Relaxed structures from a DFT study of As on Zr's site in HfZrO4 (P-1)

They can include metastable forms and reference structures, such as a clean host or a free molecule. Learned potentials proposed many of the starting structures, and made any amorphous part.

A periodic cell (AsHf12O48Zr11, charge +1), relaxed in r2SCAN:
72
Lattice="-6.0065 5.1987 -5.2178 -6.0416 -5.2094 -5.2139 -3.3502 0.0228 10.493" pbc="T T T"
O -8.641 -0.883 -7.05
As -10.15 0.132 -6.939
Hf -7.376 -2.398 -6.283
Hf -7.387 2.758 -6.337
O -9.278 1.504 -6.057
O -10.894 -0.901 -5.536
O -6.263 1.26 -5.115
O -6.273 -3.924 -5.014
O -11.58 1.525 -4.815
O -8.156 3.424 -4.496
O -8.123 -1.711 -4.436
Hf -9.781 -2.83 -4.08
Hf -9.877 2.352 -4.079
Zr -6.926 -0.226 -3.684
Zr -12.055 -0.121 -3.679
O -8.633 0.897 -3.386
O -10.49 -1.351 -2.773
O -5.204 3.901 -2.751
O -5.362 -1.413 -2.708
O -5.804 1.39 -2.49
O -10.916 1.34 -2.374
O -5.652 -4.01 -2.271
O -7.65 4.263 -1.867
O -12.793 -0.879 -1.772
O -7.642 -0.905 -1.798
O -2.558 -0.947 -1.817
Zr -9.313 0.234 -1.472
Zr -4.241 0.237 -1.504
Zr -14.503 0.217 -1.435
Hf -6.416 2.875 -1.083
Hf -6.444 -2.406 -1
O -3.027 1.724 -0.779
O -8.117 1.751 -0.758
O -8.172 -3.498 -0.746
O -10.039 -1.277 -0.113
O -4.92 -1.197 -0.087
O -5.335 1.402 0.148
O -10.447 1.297 0.19
O -12.35 -1.717 0.818
O -7.313 -1.625 0.809
O -7.134 3.529 0.781
Hf -8.95 -2.808 1.123
Hf -8.873 2.421 1.117
Zr -0.922 -0.288 1.495
Zr -11.11 -0.222 1.511
Zr -6.034 -0.193 1.545
O -2.57 0.917 1.836
O -7.813 -4.294 1.889
O -12.901 0.821 1.92
O -7.734 0.938 1.874
O -4.462 -1.354 2.523
O -9.65 -1.349 2.549
O -9.569 3.833 2.552
O -10.102 -3.857 2.833
O -10.084 1.335 2.779
O -4.894 1.346 2.769
O -6.772 -0.901 3.448
Zr -3.342 0.225 3.748
Zr -8.478 0.232 3.762
Hf -5.565 2.84 4.133
Hf -5.576 -2.379 4.189
O -7.274 -3.501 4.533
O -7.269 1.733 4.463
O -3.999 -1.263 5.147
O -9.178 3.901 5.139
O -9.13 -1.286 5.163
O -4.469 1.294 5.387
O -6.322 -1.746 6.087
Hf -8.002 2.39 6.329
Hf -8.036 -2.789 6.389
Zr -5.125 -0.209 6.791
O -6.86 0.884 7.07

A periodic cell (AsHf12O48Zr11, charge -1), relaxed in r2SCAN:
72
Lattice="-6.0065 5.1987 -5.2178 -6.0416 -5.2094 -5.2139 -3.3502 0.0228 10.493" pbc="T T T"
O -8.45 -0.787 -6.984
As -9.944 0.29 -6.828
Hf -7.376 -2.425 -6.284
Hf -7.338 2.831 -6.299
O -9.065 1.7 -6.018
O -6.301 -3.943 -5.157
O -10.993 -1.386 -5.18
O -6.265 1.266 -5.094
O -11.491 1.386 -4.944
O -8.119 -1.763 -4.396
O -8.131 3.451 -4.437
Hf -9.874 -2.802 -4.105
Hf -9.859 2.37 -4.096
Zr -12.026 -0.218 -3.693
Zr -6.928 -0.237 -3.673
O -8.653 0.866 -3.398
O -5.428 3.751 -2.772
O -5.299 -1.334 -2.71
O -5.99 -3.752 -2.616
O -10.449 -1.356 -2.646
O -5.833 1.311 -2.461
O -10.934 1.34 -2.404
O -12.788 -0.892 -1.766
O -7.632 -0.901 -1.776
O -2.513 -0.878 -1.793
O -7.669 4.32 -1.779
Zr -14.511 0.224 -1.483
Zr -9.34 0.22 -1.472
Zr -4.262 0.213 -1.491
Hf -6.449 -2.45 -1.07
Hf -6.431 2.86 -1.062
O -8.214 -3.473 -0.773
O -8.162 1.737 -0.76
O -3.074 1.776 -0.823
O -10.041 -1.273 -0.064
O -4.902 -1.288 -0.099
O -5.382 1.241 0.137
O -10.494 1.282 0.175
O -7.279 -1.689 0.817
O -7.284 3.536 0.815
O -12.372 -1.701 0.877
Hf -8.944 -2.824 1.118
Hf -8.919 2.411 1.118
Zr -11.11 -0.216 1.539
Zr -6.05 -0.233 1.529
Zr -0.9 -0.223 1.55
O -2.688 0.832 1.79
O -7.779 -4.301 1.856
O -12.855 0.934 1.933
O -7.764 0.899 1.851
O -9.586 -1.35 2.54
O -4.486 -1.365 2.52
O -9.577 3.867 2.531
O -10.103 -3.834 2.765
O -10.062 1.376 2.784
O -4.971 1.37 2.762
O -6.785 -0.896 3.465
Zr -3.366 0.228 3.715
Zr -8.486 0.24 3.762
Hf -5.602 -2.388 4.19
Hf -5.576 2.831 4.176
O -7.291 -3.505 4.521
O -7.291 1.747 4.465
O -4.046 -1.273 5.132
O -9.131 3.94 5.138
O -9.151 -1.277 5.171
O -4.491 1.291 5.37
O -6.359 -1.727 6.081
Hf -8.115 -2.796 6.372
Hf -8.059 2.395 6.373
Zr -5.164 -0.21 6.774
O -6.871 0.902 7.073

A periodic cell (AsHf12O48Zr11, atomic moments summing to 0.9 μB), relaxed in r2SCAN:
72
Lattice="-6.0065 5.1987 -5.2178 -6.0416 -5.2094 -5.2139 -3.3502 0.0228 10.493" pbc="T T T"
O -8.539 -0.816 -7
As -10.006 0.256 -6.886
Hf -7.38 -2.425 -6.276
Hf -7.356 2.807 -6.313
O -9.151 1.646 -6.047
O -10.935 -1.264 -5.281
O -6.304 -3.927 -5.102
O -6.273 1.266 -5.104
O -11.503 1.397 -4.937
O -8.141 3.429 -4.455
O -8.119 -1.749 -4.404
Hf -9.859 -2.796 -4.11
Hf -9.879 2.368 -4.089
Zr -12.036 -0.191 -3.688
Zr -6.937 -0.225 -3.677
O -8.661 0.874 -3.4
O -5.346 3.807 -2.752
O -10.469 -1.354 -2.68
O -5.334 -1.354 -2.708
O -5.843 -3.848 -2.501
O -5.831 1.343 -2.475
O -10.942 1.348 -2.403
O -12.791 -0.884 -1.76
O -7.639 -0.896 -1.776
O -2.534 -0.902 -1.797
O -7.665 4.304 -1.807
Zr -14.508 0.219 -1.463
Zr -9.338 0.227 -1.474
Zr -4.261 0.221 -1.497
Hf -6.425 2.865 -1.072
Hf -6.454 -2.431 -1.043
O -8.204 -3.48 -0.763
O -8.158 1.746 -0.763
O -3.066 1.76 -0.815
O -10.036 -1.276 -0.076
O -4.913 -1.262 -0.091
O -5.375 1.292 0.139
O -10.488 1.283 0.176
O -7.281 -1.687 0.826
O -7.221 3.512 0.815
O -12.365 -1.709 0.862
Hf -8.948 -2.825 1.122
Hf -8.908 2.412 1.115
Zr -11.101 -0.225 1.522
Zr -6.05 -0.216 1.537
Zr -0.912 -0.244 1.533
O -2.646 0.875 1.803
O -7.79 -4.306 1.865
O -12.879 0.882 1.935
O -7.769 0.9 1.853
O -4.48 -1.356 2.522
O -9.575 3.851 2.542
O -9.628 -1.354 2.552
O -10.102 -3.846 2.79
O -10.081 1.359 2.78
O -4.952 1.364 2.76
O -6.784 -0.894 3.466
Zr -3.364 0.233 3.721
Zr -8.486 0.24 3.763
Hf -5.6 -2.383 4.192
Hf -5.575 2.833 4.165
O -7.291 -3.503 4.532
O -7.292 1.748 4.463
O -4.033 -1.27 5.14
O -9.155 3.93 5.141
O -9.147 -1.277 5.171
O -4.488 1.29 5.376
O -6.348 -1.744 6.093
Hf -8.101 -2.781 6.376
Hf -8.045 2.397 6.362
Zr -5.155 -0.211 6.783
O -6.875 0.891 7.069

A periodic cell (AsHf24O96Zr23, charge +1), relaxed in r2SCAN:
144
Lattice="4.2063 -10.4216 -5.2528 -4.2767 -10.3946 5.2606 -6.9153 -0.0147 -10.4522" pbc="T T T"
Zr -3.611 -10.68 -14.191
O -2.31 -9.235 -12.757
O -4.333 -11.333 -12.32
O -4.315 -6.115 -12.284
As -0.809 -10.295 -12.218
Hf -3.126 -12.756 -11.582
Hf -3.121 -7.633 -11.498
O -4.843 -13.87 -11.284
O -4.855 -8.702 -11.251
O -1.553 -11.319 -10.814
O -6.723 -16.907 -10.567
O -6.707 -11.698 -10.582
O -6.728 -6.497 -10.578
O -6.697 -1.296 -10.581
O -2.038 -14.251 -10.357
O -2.247 -8.906 -10.097
O -3.918 -17.379 -9.653
O -3.825 -12.137 -9.696
O -3.972 -6.861 -9.685
Hf -5.589 -13.219 -9.397
Hf -0.544 -8.079 -9.356
Hf -5.632 -8.01 -9.375
Hf -5.563 -2.827 -9.404
Hf -5.623 -18.428 -9.347
Zr -2.724 -15.83 -8.953
Zr -2.72 -10.551 -8.966
Zr -2.704 -5.433 -8.954
Zr -7.867 -15.85 -8.925
Zr -7.848 -10.642 -8.938
Zr -7.837 -5.426 -8.942
O -4.447 -14.744 -8.676
O 0.696 -9.539 -8.658
O -4.481 -9.524 -8.641
O -4.408 -4.299 -8.645
O -6.25 -11.775 -7.971
O -1.151 -11.784 -8.047
O -1.141 -6.59 -7.969
O -6.255 -6.543 -7.956
O -6.102 -1.304 -7.978
O -6.315 -17.045 -7.949
O -6.748 -14.277 -7.733
O -1.633 -14.29 -7.73
O -1.59 -9.088 -7.658
O -6.769 -9.048 -7.717
O -6.728 -3.801 -7.74
O -3.502 -16.566 -7.072
O 1.689 -11.332 -7.068
O -8.565 -11.297 -7.025
O -3.438 -11.283 -7.038
O -8.562 -6.083 -7.012
O -3.432 -6.084 -7.028
Zr -5.164 -10.183 -6.752
Zr -5.152 -4.965 -6.756
Zr -5.193 -15.401 -6.747
Zr -0.019 -10.207 -6.747
Hf -2.284 -12.801 -6.35
Hf -2.332 -18.055 -6.349
Hf -7.387 -12.81 -6.327
Hf -7.385 -7.586 -6.314
Hf -2.256 -7.596 -6.308
O -4.216 -19.331 -6.075
O -9.104 -13.882 -6.023
O -3.983 -13.904 -6.04
O -9.082 -8.696 -5.974
O -3.978 -8.665 -6.023
O 1.187 -8.714 -6.024
O -3.946 -3.463 -6.025
O -0.767 -16.942 -5.377
O -5.808 -11.696 -5.351
O -0.716 -11.716 -5.377
O -0.681 -6.488 -5.35
O -5.853 -16.852 -5.329
O -5.828 -6.449 -5.334
O -1.185 -14.367 -5.122
O -6.311 -14.321 -5.107
O -6.297 -9.124 -5.104
O -1.149 -9.139 -5.092
O -1.157 -3.922 -5.134
O -3.105 -17.41 -4.518
O 2.102 -12.149 -4.461
O 2.118 -6.926 -4.472
O -3.031 -12.161 -4.433
O -8.134 -12.13 -4.442
O -3.01 -6.94 -4.415
O -2.981 -1.728 -4.449
Hf 0.376 -13.244 -4.159
Hf -4.739 -13.245 -4.141
Hf -4.72 -8.018 -4.132
Hf 0.418 -8.03 -4.147
Hf -4.65 -2.839 -4.11
Zr -1.875 -15.884 -3.741
Zr -6.902 -10.648 -3.745
Zr -1.833 -10.642 -3.718
Zr -1.79 -5.437 -3.709
O -3.588 -14.771 -3.446
O 1.564 -14.732 -3.445
O -3.573 -9.541 -3.424
O 1.637 -9.493 -3.416
O -3.53 -4.325 -3.413
O -8.698 -9.601 -3.342
O -0.246 -11.77 -2.754
O -0.271 -16.975 -2.749
O -5.434 -11.772 -2.711
O -5.378 -6.582 -2.713
O -0.225 -6.57 -2.739
O -0.752 -19.472 -2.468
O -5.869 -14.257 -2.477
O -0.761 -14.272 -2.512
O -5.887 -9.08 -2.482
O -0.715 -9.065 -2.496
O -0.707 -3.862 -2.516
O -2.591 -16.538 -1.835
O -7.786 -11.276 -1.815
O -2.558 -11.299 -1.804
O -2.54 -6.091 -1.801
Zr -4.294 -15.396 -1.51
Zr 0.84 -15.374 -1.531
Zr -4.273 -10.188 -1.497
Zr 0.859 -10.179 -1.527
Zr -4.269 -5.002 -1.49
Zr 0.891 -4.998 -1.536
Hf -1.391 -17.998 -1.075
Hf -6.517 -12.8 -1.057
Hf -1.372 -12.805 -1.095
Hf -1.367 -7.596 -1.087
Hf -1.341 -2.406 -1.101
O -3.092 -13.889 -0.804
O -3.087 -8.676 -0.793
O -3.065 -3.483 -0.796
O -4.942 -11.687 -0.107
O -0.253 -14.321 0.11
O -5.422 -9.132 0.132
O -0.276 -9.124 0.112
O -0.237 -3.924 0.101
O -0.283 -19.518 0.203
O -2.125 -12.142 0.797
O -2.133 -6.928 0.807
Hf -3.841 -13.216 1.097
Hf -3.837 -8.022 1.104
Zr -6.066 -10.62 1.551
O -2.673 -14.725 1.804
O -2.662 -9.522 1.817
O -4.475 -11.762 2.516
Zr -3.369 -10.181 3.737

A periodic cell (AsHf24O96Zr23, charge -1), relaxed in r2SCAN:
144
Lattice="4.2063 -10.4216 -5.2528 -4.2767 -10.3946 5.2606 -6.9153 -0.0147 -10.4522" pbc="T T T"
Zr -3.568 -10.645 -14.146
O -2.637 -8.957 -13.105
O -4.297 -6.108 -12.263
O -4.342 -11.295 -12.25
As -0.569 -10.123 -12.108
Hf -3.107 -7.663 -11.559
Hf -3.127 -12.781 -11.549
O -4.868 -13.899 -11.261
O -4.871 -8.675 -11.265
O -6.736 -16.916 -10.558
O -6.739 -11.702 -10.563
O -6.708 -6.493 -10.559
O -6.676 -1.292 -10.584
O -1.655 -11.823 -10.446
O -2.143 -9.027 -10.22
O -3.981 -12.111 -9.667
O -3.924 -6.918 -9.656
O -3.935 -17.368 -9.648
Hf -5.697 -18.428 -9.356
Hf -5.622 -13.232 -9.371
Hf -0.515 -8.053 -9.374
Hf -5.603 -8.032 -9.364
Hf -5.607 -2.837 -9.355
Zr -2.683 -10.644 -8.977
Zr -2.707 -5.45 -8.952
Zr -7.86 -15.851 -8.908
Zr -2.738 -15.859 -8.947
Zr -7.842 -10.643 -8.92
Zr -7.819 -5.441 -8.913
O -4.449 -14.735 -8.65
O 0.686 -9.552 -8.681
O -4.453 -9.544 -8.657
O -4.417 -4.331 -8.647
O -1.114 -6.583 -7.969
O -6.329 -1.474 -8.002
O -6.239 -16.931 -7.946
O -6.269 -11.774 -7.944
O -1.1 -11.772 -7.921
O -6.244 -6.583 -7.938
O -6.766 -14.256 -7.706
O -1.634 -14.261 -7.731
O -6.757 -9.068 -7.706
O -1.593 -9.073 -7.69
O -6.734 -3.913 -7.694
O -3.442 -16.5 -7.018
O -8.572 -11.3 -7.004
O -3.427 -11.302 -7.035
O 1.71 -11.292 -7.046
O -8.569 -6.12 -7.007
O -3.408 -6.09 -7.014
Zr -5.143 -10.196 -6.763
Zr -5.183 -15.397 -6.735
Zr -0.026 -10.203 -6.743
Zr -5.151 -4.998 -6.729
Hf -2.251 -17.993 -6.325
Hf -7.401 -12.804 -6.297
Hf -2.256 -12.799 -6.314
Hf -7.389 -7.611 -6.288
Hf -2.238 -7.604 -6.311
O 1.163 -8.672 -6.05
O -3.979 -19.111 -6.041
O -9.111 -13.879 -6.007
O -3.975 -13.882 -6.022
O -9.079 -8.722 -5.957
O -3.957 -8.679 -6.027
O -3.959 -3.445 -6.047
O -0.703 -16.9 -5.352
O -5.835 -16.882 -5.327
O -5.813 -11.701 -5.339
O -0.691 -11.695 -5.327
O -5.808 -6.52 -5.327
O -0.675 -6.484 -5.345
O -6.307 -14.331 -5.09
O -1.167 -14.345 -5.114
O -6.274 -9.148 -5.103
O -1.149 -9.137 -5.098
O -6.268 -3.982 -5.099
O -1.147 -3.925 -5.119
O -3.039 -17.365 -4.441
O -3.014 -12.154 -4.413
O -8.148 -12.125 -4.377
O 2.109 -12.149 -4.446
O -2.988 -6.958 -4.407
O 2.135 -6.951 -4.445
O -2.978 -1.756 -4.417
Hf -4.723 -13.243 -4.132
Hf 0.409 -13.227 -4.144
Hf -4.706 -8.021 -4.132
Hf 0.423 -8.034 -4.139
Hf -4.734 -2.795 -4.128
Zr -1.84 -15.853 -3.714
Zr -6.885 -10.643 -3.733
Zr -1.811 -10.638 -3.699
Zr -1.804 -5.428 -3.698
O -3.566 -14.75 -3.422
O 1.569 -14.746 -3.435
O 1.551 -9.562 -3.448
O -3.55 -9.547 -3.425
O -3.533 -4.346 -3.429
O -8.634 -9.486 -3.318
O -0.259 -16.978 -2.733
O -5.365 -11.772 -2.728
O -0.243 -11.78 -2.721
O -5.342 -6.556 -2.714
O -0.213 -6.569 -2.727
O -0.764 -19.462 -2.514
O -5.865 -14.257 -2.469
O -0.741 -14.267 -2.493
O -0.737 -9.056 -2.485
O -5.837 -9.04 -2.491
O -0.699 -3.853 -2.494
O -2.565 -16.495 -1.796
O -2.546 -11.291 -1.781
O -2.521 -6.08 -1.782
O -7.565 -11.172 -1.746
Zr -4.289 -15.394 -1.499
Zr 0.85 -15.383 -1.516
Zr -4.267 -10.185 -1.5
Zr 0.864 -10.188 -1.517
Zr -4.247 -4.967 -1.512
Zr 0.896 -4.994 -1.518
Hf -1.394 -18.009 -1.085
Hf -1.374 -12.805 -1.078
Hf -1.351 -7.593 -1.076
Hf -1.333 -2.378 -1.075
Hf -6.502 -12.814 -1.039
O -3.098 -13.878 -0.788
O -3.076 -8.668 -0.795
O -3.054 -3.459 -0.796
O -4.934 -11.685 -0.097
O -0.308 -19.547 0.07
O -0.289 -14.339 0.121
O -5.394 -9.124 0.129
O -0.269 -9.127 0.126
O -0.246 -3.926 0.124
O -2.132 -12.146 0.823
O -2.11 -6.942 0.82
Hf -3.844 -13.218 1.116
Hf -3.825 -8.016 1.108
Zr -6.073 -10.621 1.544
O -2.675 -14.732 1.818
O -2.655 -9.519 1.82
O -4.481 -11.755 2.515
Zr -3.39 -10.181 3.731

A periodic cell (AsHf24O96Zr23, atomic moments summing to 0.9 μB), relaxed in r2SCAN:
144
Lattice="4.2063 -10.4216 -5.2528 -4.2767 -10.3946 5.2606 -6.9153 -0.0147 -10.4522" pbc="T T T"
Zr -3.577 -10.658 -14.157
O -2.478 -9.056 -12.989
O -4.327 -11.301 -12.265
O -4.3 -6.108 -12.263
As -0.635 -10.162 -12.173
Hf -3.116 -12.771 -11.56
Hf -3.111 -7.65 -11.537
O -4.86 -13.885 -11.269
O -4.863 -8.681 -11.263
O -6.73 -16.911 -10.562
O -6.722 -11.701 -10.569
O -6.711 -6.495 -10.563
O -6.678 -1.291 -10.576
O -1.586 -11.698 -10.547
O -2.152 -9.025 -10.215
O -3.908 -12.143 -9.664
O -3.923 -6.919 -9.658
O -3.926 -17.386 -9.639
Hf -5.681 -18.414 -9.357
Hf -5.61 -13.23 -9.38
Hf -0.531 -8.06 -9.364
Hf -5.611 -8.028 -9.367
Hf -5.589 -2.832 -9.369
Zr -2.69 -10.62 -8.972
Zr -7.866 -15.842 -8.914
Zr -2.734 -15.848 -8.949
Zr -7.839 -10.642 -8.927
Zr -7.823 -5.434 -8.921
Zr -2.703 -5.445 -8.95
O -4.454 -14.749 -8.661
O 0.684 -9.551 -8.677
O -4.456 -9.545 -8.662
O -4.415 -4.329 -8.651
O -6.259 -11.774 -7.954
O -1.117 -11.779 -7.953
O -1.121 -6.587 -7.965
O -6.231 -1.406 -7.98
O -6.273 -16.963 -7.948
O -6.245 -6.569 -7.946
O -6.76 -14.262 -7.715
O -1.639 -14.271 -7.734
O -6.757 -9.058 -7.711
O -1.599 -9.074 -7.687
O -6.73 -3.866 -7.713
O -3.463 -16.524 -7.034
O -8.566 -11.296 -7.01
O -3.427 -11.296 -7.03
O 1.704 -11.299 -7.047
O -8.563 -6.106 -7.005
O -3.415 -6.083 -7.015
Zr -5.145 -10.194 -6.767
Zr -5.186 -15.399 -6.738
Zr -0.025 -10.204 -6.745
Zr -5.153 -4.989 -6.74
Hf -2.275 -18.012 -6.334
Hf -7.395 -12.806 -6.308
Hf -2.265 -12.803 -6.323
Hf -7.386 -7.602 -6.296
Hf -2.246 -7.6 -6.308
O -4.07 -19.18 -6.067
O -9.108 -13.876 -6.013
O -3.979 -13.892 -6.027
O -9.077 -8.713 -5.958
O -3.967 -8.671 -6.027
O 1.167 -8.682 -6.042
O -3.955 -3.452 -6.046
O -0.727 -16.912 -5.362
O -5.84 -16.881 -5.326
O -5.805 -11.701 -5.345
O -0.699 -11.701 -5.34
O -5.817 -6.495 -5.327
O -0.678 -6.483 -5.344
O -1.172 -14.353 -5.116
O -6.309 -14.332 -5.095
O -6.282 -9.144 -5.106
O -1.151 -9.136 -5.098
O -6.263 -3.929 -5.101
O -1.151 -3.922 -5.126
O -3.063 -17.392 -4.469
O -3.021 -12.159 -4.415
O 2.118 -12.153 -4.439
O -8.137 -12.131 -4.396
O -2.996 -6.952 -4.407
O 2.133 -6.944 -4.449
O -2.975 -1.749 -4.426
Hf -4.729 -13.248 -4.136
Hf 0.401 -13.232 -4.147
Hf -4.712 -8.019 -4.132
Hf 0.422 -8.03 -4.14
Hf -4.714 -2.796 -4.134
Zr -1.852 -15.866 -3.724
Zr -6.876 -10.653 -3.745
Zr -1.819 -10.64 -3.705
Zr -1.804 -5.425 -3.698
O -3.575 -14.762 -3.432
O 1.568 -14.743 -3.44
O -3.562 -9.547 -3.424
O 1.593 -9.531 -3.433
O -3.537 -4.33 -3.429
O -8.661 -9.542 -3.328
O -0.263 -16.976 -2.739
O -5.402 -11.775 -2.713
O -0.242 -11.773 -2.731
O -5.355 -6.566 -2.712
O -0.219 -6.567 -2.729
O -0.758 -19.466 -2.495
O -5.864 -14.26 -2.471
O -0.748 -14.267 -2.501
O -5.862 -9.058 -2.486
O -0.726 -9.059 -2.492
O -0.702 -3.852 -2.5
O -2.572 -16.51 -1.809
O -2.551 -11.292 -1.788
O -7.667 -11.212 -1.765
O -2.528 -6.08 -1.788
Zr -4.287 -15.397 -1.501
Zr 0.851 -15.376 -1.522
Zr -4.269 -10.185 -1.496
Zr 0.866 -10.185 -1.52
Zr -4.253 -4.971 -1.508
Zr 0.893 -4.993 -1.522
Hf -1.394 -18.006 -1.08
Hf -1.37 -12.803 -1.083
Hf -1.354 -7.592 -1.081
Hf -1.334 -2.386 -1.079
Hf -6.506 -12.819 -1.038
O -3.095 -13.88 -0.793
O -3.079 -8.669 -0.794
O -3.057 -3.461 -0.794
O -4.936 -11.685 -0.098
O -0.303 -19.534 0.123
O -0.278 -14.333 0.116
O -5.405 -9.125 0.132
O -0.27 -9.125 0.119
O -0.241 -3.924 0.116
O -2.128 -12.144 0.815
O -2.115 -6.937 0.815
Hf -3.842 -13.215 1.111
Hf -3.827 -8.016 1.108
Zr -6.07 -10.619 1.549
O -2.677 -14.728 1.815
O -2.654 -9.519 1.821
O -4.476 -11.755 2.52
Zr -3.38 -10.178 3.737

A periodic cell (AsHf12O48Zr11, charge +1), relaxed in HSE06:
72
Lattice="-6.0065 5.1987 -5.2178 -6.0416 -5.2094 -5.2139 -3.3502 0.0228 10.493" pbc="T T T"
O -8.673 -0.887 -7.061
As -10.152 0.138 -6.941
Hf -7.38 -2.396 -6.286
Hf -7.388 2.757 -6.341
O -9.29 1.482 -6.056
O -10.899 -0.871 -5.564
O -6.261 1.25 -5.111
O -6.272 -3.932 -5.011
O -8.152 3.437 -4.503
O -8.122 -1.699 -4.443
Hf -9.774 -2.84 -4.071
Hf -9.871 2.354 -4.073
Zr -6.928 -0.227 -3.681
Zr -12.056 -0.118 -3.675
O -8.614 0.904 -3.371
O -10.5 -1.345 -2.779
O -5.215 3.914 -2.761
O -5.374 -1.404 -2.711
O -5.79 1.374 -2.487
O -10.902 1.329 -2.372
O -5.633 -4.023 -2.257
O -7.664 4.254 -1.886
O -2.571 -0.951 -1.83
O -12.809 -0.884 -1.787
O -7.66 -0.91 -1.815
Zr -9.307 0.237 -1.473
Zr -4.236 0.236 -1.507
Zr -14.501 0.217 -1.44
Hf -6.409 2.88 -1.089
Hf -6.446 -2.402 -1
O -8.115 1.739 -0.751
O -3.026 1.707 -0.769
O -8.176 -3.512 -0.74
O -10.042 -1.266 -0.116
O -4.924 -1.184 -0.088
O -10.445 1.288 0.195
O -5.332 1.394 0.154
O -5.582 -3.664 0.426
O -12.345 -1.704 0.811
O -7.314 -1.607 0.798
O -7.127 3.546 0.77
Hf -8.949 -2.811 1.124
Hf -8.87 2.419 1.117
Zr -0.917 -0.289 1.495
Zr -11.115 -0.22 1.515
Zr -6.039 -0.195 1.551
O -7.797 -4.288 1.906
O -12.896 0.817 1.937
O -7.717 0.945 1.891
O -2.549 0.918 1.855
O -9.668 -1.342 2.548
O -4.474 -1.344 2.522
O -9.58 3.844 2.548
O -10.09 -3.867 2.833
O -10.071 1.322 2.78
O -4.881 1.333 2.774
O -6.79 -0.906 3.432
Zr -3.338 0.221 3.745
Zr -8.476 0.233 3.76
Hf -5.568 2.842 4.132
Hf -5.58 -2.379 4.185
O -7.276 -3.516 4.537
O -7.27 1.717 4.473
O -4.002 -1.257 5.142
O -9.18 3.91 5.133
O -9.132 -1.279 5.158
O -4.466 1.282 5.39
O -6.32 -1.733 6.077
Hf -8.001 2.391 6.335
Hf -8.035 -2.793 6.389
Zr -5.128 -0.21 6.795
O -6.84 0.89 7.088

A periodic cell (AsHf12O48Zr11, charge -1), relaxed in HSE06:
72
Lattice="-6.0065 5.1987 -5.2178 -6.0416 -5.2094 -5.2139 -3.3502 0.0228 10.493" pbc="T T T"
O -8.453 -0.777 -6.998
As -9.912 0.3 -6.844
Hf -7.377 -2.427 -6.284
Hf -7.332 2.835 -6.302
O -9.059 1.682 -6.022
O -6.3 -3.948 -5.161
O -11.014 -1.395 -5.154
O -6.26 1.256 -5.091
O -11.496 1.383 -4.925
O -8.114 -1.752 -4.402
O -8.127 3.462 -4.448
Hf -9.875 -2.801 -4.1
Hf -9.856 2.37 -4.096
Zr -12.029 -0.22 -3.684
Zr -6.93 -0.235 -3.669
O -8.639 0.869 -3.387
O -5.46 3.749 -2.784
O -5.312 -1.323 -2.713
O -5.99 -3.754 -2.631
O -10.462 -1.345 -2.64
O -5.822 1.3 -2.459
O -10.921 1.333 -2.402
O -12.804 -0.898 -1.777
O -7.648 -0.907 -1.793
O -2.529 -0.885 -1.808
O -7.686 4.317 -1.793
Zr -14.508 0.225 -1.486
Zr -9.337 0.219 -1.478
Zr -4.261 0.209 -1.494
Hf -6.45 -2.455 -1.074
Hf -6.434 2.861 -1.061
O -8.218 -3.489 -0.767
O -8.167 1.722 -0.753
O -3.08 1.765 -0.817
O -10.039 -1.264 -0.064
O -4.905 -1.286 -0.105
O -5.377 1.225 0.141
O -10.493 1.272 0.178
O -7.275 -1.678 0.809
O -7.296 3.559 0.807
O -12.366 -1.684 0.877
Hf -8.939 -2.828 1.12
Hf -8.919 2.411 1.118
Zr -11.096 -0.217 1.535
Zr -6.053 -0.234 1.531
Zr -0.906 -0.22 1.552
O -2.677 0.834 1.807
O -7.765 -4.295 1.876
O -7.747 0.905 1.864
O -12.834 0.941 1.955
O -4.498 -1.356 2.516
O -9.595 -1.343 2.538
O -9.589 3.878 2.53
O -10.09 -3.844 2.766
O -10.045 1.366 2.784
O -4.962 1.36 2.765
O -6.801 -0.9 3.45
Zr -3.368 0.226 3.711
Zr -8.481 0.242 3.756
Hf -5.605 -2.386 4.186
Hf -5.576 2.833 4.178
O -7.292 -3.52 4.529
O -7.292 1.734 4.474
O -4.052 -1.264 5.128
O -9.129 3.95 5.132
O -9.152 -1.268 5.166
O -4.49 1.283 5.376
O -6.358 -1.714 6.074
Hf -8.119 -2.793 6.369
Hf -8.06 2.394 6.379
Zr -5.168 -0.209 6.779
O -6.856 0.907 7.089
